Relaxed crystal structures

ErSbTe (P4/nmm), relaxed in PBE:
{"group": "P4/nmm", "origin": 2, "cell": {"a": 4.263, "c": 9.202}, "sites": [["Er", "2c", 0.25, 0.25, 0.276], ["Sb", "2a", 0.75, 0.25, 0], ["Te", "2c", 0.25, 0.25, 0.6228]]}

ErScSb (P4/nmm), relaxed in PBE:
{"group": "P4/nmm", "origin": 2, "cell": {"a": 4.323, "c": 8.121}, "sites": [["Er", "2c", 0.25, 0.25, 0.3475], ["Sc", "2a", 0.75, 0.25, 0], ["Sb", "2c", 0.25, 0.25, 0.7314]]}

LiCaSb (P4/nmm), relaxed in PBE:
{"group": "P4/nmm", "origin": 2, "cell": {"a": 4.533, "c": 7.357}, "sites": [["Ca", "2c", 0.25, 0.25, 0.3289], ["Li", "2a", 0.75, 0.25, 0], ["Sb", "2c", 0.25, 0.25, 0.765]]}
